Relaxed surfaces of ZnAl2O4 (Fd-3m)

Miller indices refer to the conventional cell with roughly a = 8.1 Å. A slab's termination, or an adsorbate's site, needn't be the most stable one. Unless it was free, the lattice is the bulk crystal's, which may come from another functional.

A (110) slab (32 Al, 64 O and 16 Zn atoms), relaxed in r2SCAN+rVV10:
112
Lattice="8.0626 0 0 0 11.4023 0 0 0 25.3423" pbc="T T F"
O 3.581 6.966 6.674
Al 1.515 1.33 7.106
O 7.877 1.322 7.081
O 0.212 7.112 7.108
Al 2.007 7.084 7.246
O 0.432 10.102 7.249
O 1.606 2.964 7.691
Zn 4.952 7.119 7.966
O 2.498 0.466 8.198
Al 7.982 8.628 8.205
Al 7.622 11.251 8.217
Al 7.823 2.71 8.378
O 6.061 2.924 8.359
O 6.144 5.616 8.387
O 6.165 8.545 8.425
O 5.891 11.184 8.444
Zn 2.769 4.221 8.519
O 1.759 5.787 8.501
Al 7.883 5.916 8.479
O 1.897 8.358 8.537
Zn 2.733 9.999 8.515
Zn 5.04 1.394 8.594
O 7.917 4.212 9.431
O 0.211 1.328 9.541
Al 5.921 4.294 9.595
Al 5.898 9.808 9.694
O 7.792 10 9.651
O 0.092 7.156 9.755
Al 2.009 1.25 9.928
O 4.037 4.194 9.885
Al 1.942 7.098 9.928
O 3.827 7.068 9.981
O 4.012 9.921 9.999
O 3.856 1.388 10.066
O 5.886 2.949 11.129
Zn 0.898 4.234 11.14
O 5.857 5.461 11.149
Zn 6.998 1.345 11.196
O 2.042 2.624 11.171
Al 3.967 5.671 11.197
Zn 6.932 7.083 11.224
Al 3.949 8.466 11.243
Zn 0.849 9.86 11.197
O 2.069 0.038 11.262
Al 3.986 2.802 11.252
O 2.052 5.783 11.28
O 2.055 8.351 11.329
O 5.821 8.659 11.257
O 5.848 11.196 11.275
Al 3.996 11.315 11.308
O 4.074 4.217 12.436
O 3.834 1.373 12.542
Al 6.01 4.213 12.535
O 3.84 7.049 12.522
O 4.082 9.909 12.564
Al 5.978 9.907 12.638
Al 1.963 1.35 12.707
O 7.894 4.212 12.743
Al 1.944 7.062 12.723
O 0.056 1.343 12.802
O 0.028 7.069 12.821
O 7.848 9.911 12.815
O 6.09 2.935 13.934
Zn 2.888 4.251 14.017
O 6.089 5.491 13.969
O 1.843 0.084 14.116
Zn 4.962 1.377 14.147
O 1.829 2.613 14.06
Al 8.005 2.804 14.051
Al 7.974 5.637 14.076
O 1.774 5.812 14.109
Zn 4.889 7.019 14.132
O 1.806 8.327 14.139
Al 8.01 8.455 14.068
O 6.096 8.598 14.113
Zn 2.958 9.869 14.139
O 6.08 11.179 14.14
Al 8.003 11.354 14.064
Al 5.956 4.219 15.314
O 7.865 4.182 15.283
O 7.902 9.957 15.279
O 0.013 1.356 15.389
O 8.005 7.065 15.4
Al 6.068 9.843 15.419
O 4.088 4.365 15.523
Al 1.89 1.367 15.622
Al 1.842 6.965 15.679
O 3.757 7.105 15.683
O 3.83 1.301 15.764
O 4.267 9.851 15.792
O 5.684 2.845 16.567
Al 3.834 2.996 16.694
O 2.108 2.703 16.815
O 6.055 5.372 16.817
Zn 1.015 9.883 16.754
O 2.048 0.027 16.919
O 2.087 5.659 16.939
Zn 6.592 7.154 16.868
Al 3.818 11.262 16.899
O 1.935 8.313 16.962
Zn 7.13 1.665 17.075
Zn 0.89 4.164 17.108
Al 3.922 5.695 17.069
Al 3.682 8.388 17.115
O 6.571 9.061 17.178
O 5.714 0.24 17.548
Al 5.999 3.99 17.93
O 4.574 7.155 17.995
O 4.236 4.132 18.14
O 3.962 9.884 18.249
Al 5.653 10.061 18.204
O 7.553 3.301 18.28

A (110) slab (48 Al, 96 O and 24 Zn atoms), relaxed in r2SCAN+rVV10 with the first 68 atoms held:
168
Lattice="8.0626 0 0 0 11.4023 0 0 0 31.0435" pbc="T T F"
O 3.918 1.425 12.511
O 4.145 4.276 12.511
O 3.918 7.126 12.511
O 4.145 9.977 12.511
Al 2.016 1.425 12.671
Al 6.047 4.276 12.671
Al 2.016 7.126 12.671
Al 6.047 9.977 12.671
O 0.113 1.425 12.831
O 7.949 4.276 12.831
O 0.113 7.126 12.831
O 7.949 9.977 12.831
Al 0 0 14.096
O 1.902 0.16 14.096
Zn 5.039 1.425 14.096
O 1.902 2.69 14.096
Al 0 2.851 14.096
O 6.16 3.011 14.096
Zn 3.023 4.276 14.096
O 6.16 5.541 14.096
Al 0 5.701 14.096
O 1.902 5.861 14.096
Zn 5.039 7.126 14.096
O 1.902 8.392 14.096
Al 0 8.552 14.096
O 6.16 8.712 14.096
Zn 3.023 9.977 14.096
O 6.16 11.242 14.096
O 0.113 1.425 15.362
O 7.949 4.276 15.362
O 0.113 7.126 15.362
O 7.949 9.977 15.362
Al 2.016 1.425 15.522
Al 6.047 4.276 15.522
Al 2.016 7.126 15.522
Al 6.047 9.977 15.522
O 3.918 1.425 15.682
O 4.145 4.276 15.682
O 3.918 7.126 15.682
O 4.145 9.977 15.682
Al 4.031 0 16.947
O 2.129 0.16 16.947
Zn 7.055 1.425 16.947
O 2.129 2.69 16.947
Al 4.031 2.851 16.947
O 5.934 3.011 16.947
Zn 1.008 4.276 16.947
O 5.934 5.541 16.947
Al 4.031 5.701 16.947
O 2.129 5.861 16.947
Zn 7.055 7.126 16.947
O 2.129 8.392 16.947
Al 4.031 8.552 16.947
O 5.934 8.712 16.947
Zn 1.008 9.977 16.947
O 5.934 11.242 16.947
O 3.918 1.425 18.212
O 4.145 4.276 18.212
O 3.918 7.126 18.212
O 4.145 9.977 18.212
Al 2.016 1.425 18.372
Al 6.047 4.276 18.372
Al 2.016 7.126 18.372
Al 6.047 9.977 18.372
O 0.113 1.425 18.532
O 7.949 4.276 18.532
O 0.113 7.126 18.532
O 7.949 9.977 18.532
O 3.659 6.985 6.689
Al 1.599 1.423 7.12
O 7.962 1.406 7.098
O 0.28 7.148 7.116
Al 2.077 7.122 7.242
O 0.497 10.151 7.229
O 1.697 3.032 7.76
Zn 5.022 7.169 7.995
O 2.561 0.522 8.196
Al 8.055 8.683 8.196
Al 7.706 11.307 8.204
Al 7.903 2.777 8.428
O 6.144 2.99 8.428
O 6.242 8.601 8.426
O 5.975 11.242 8.425
O 6.216 5.673 8.452
O 1.829 5.838 8.512
Al 7.955 5.973 8.508
O 1.973 8.408 8.517
Zn 2.8 10.055 8.499
Zn 5.131 1.447 8.605
Zn 2.87 4.298 8.571
O 7.994 4.277 9.491
O 0.284 1.393 9.565
O 7.881 10.061 9.638
Al 6.016 4.357 9.677
Al 5.985 9.874 9.693
O 0.172 7.22 9.767
Al 2.084 1.328 9.919
O 4.127 4.264 9.947
Al 2.023 7.158 9.916
O 3.909 7.12 9.981
O 4.091 9.985 9.967
O 3.924 1.478 10.054
O 2.139 0.111 11.246
Zn 7.07 1.402 11.219
O 2.11 2.697 11.196
O 5.963 3.017 11.222
Zn 0.951 4.301 11.209
O 5.936 5.521 11.237
Al 4.053 5.74 11.23
Zn 7.008 7.153 11.238
Al 4.033 8.54 11.228
Zn 0.92 9.928 11.199
Al 4.069 2.868 11.281
O 2.13 5.839 11.279
O 2.133 8.415 11.301
O 5.905 8.73 11.253
O 5.928 11.254 11.251
Al 4.074 11.376 11.28
O 6.155 8.7 19.731
O 1.866 0.181 19.802
Zn 4.948 1.387 19.845
O 1.896 2.697 19.804
Al 0.039 2.825 19.77
O 6.171 2.963 19.805
Zn 3.04 4.248 19.824
O 6.149 5.538 19.831
Al 0.022 5.726 19.78
O 1.919 5.856 19.817
Zn 5.013 7.142 19.833
O 1.906 8.369 19.792
Al 0.017 8.567 19.808
Zn 2.965 10.004 19.785
O 6.164 11.269 19.758
Al 0 11.395 19.813
O 7.968 4.32 20.993
O 7.947 9.952 21.05
O 0.041 1.434 21.095
Al 6.135 4.201 21.128
O 0.092 7.116 21.122
Al 6.041 9.991 21.105
Al 1.977 7.144 21.329
O 4.172 10.141 21.293
Al 1.94 1.326 21.372
O 3.844 1.473 21.41
O 4.333 4.224 21.476
O 3.919 7.079 21.479
Zn 1.115 4.265 22.438
O 5.76 8.613 22.35
Al 3.914 8.762 22.446
O 2.188 8.467 22.546
O 2.147 0.025 22.649
Zn 6.735 1.492 22.556
O 1.999 2.68 22.649
Al 3.904 5.623 22.592
O 2.136 5.804 22.625
O 6.146 11.144 22.608
Al 3.975 0.056 22.838
Al 3.742 2.737 22.847
Zn 7.218 7.432 22.813
O 6.597 3.373 22.858
Zn 0.966 9.924 22.86
O 5.82 5.967 23.232
Al 6.072 9.755 23.714
O 4.565 1.503 23.772
O 4.032 4.251 23.944
Al 5.725 4.395 23.903
O 4.302 9.897 23.902
O 7.633 9.06 24.042
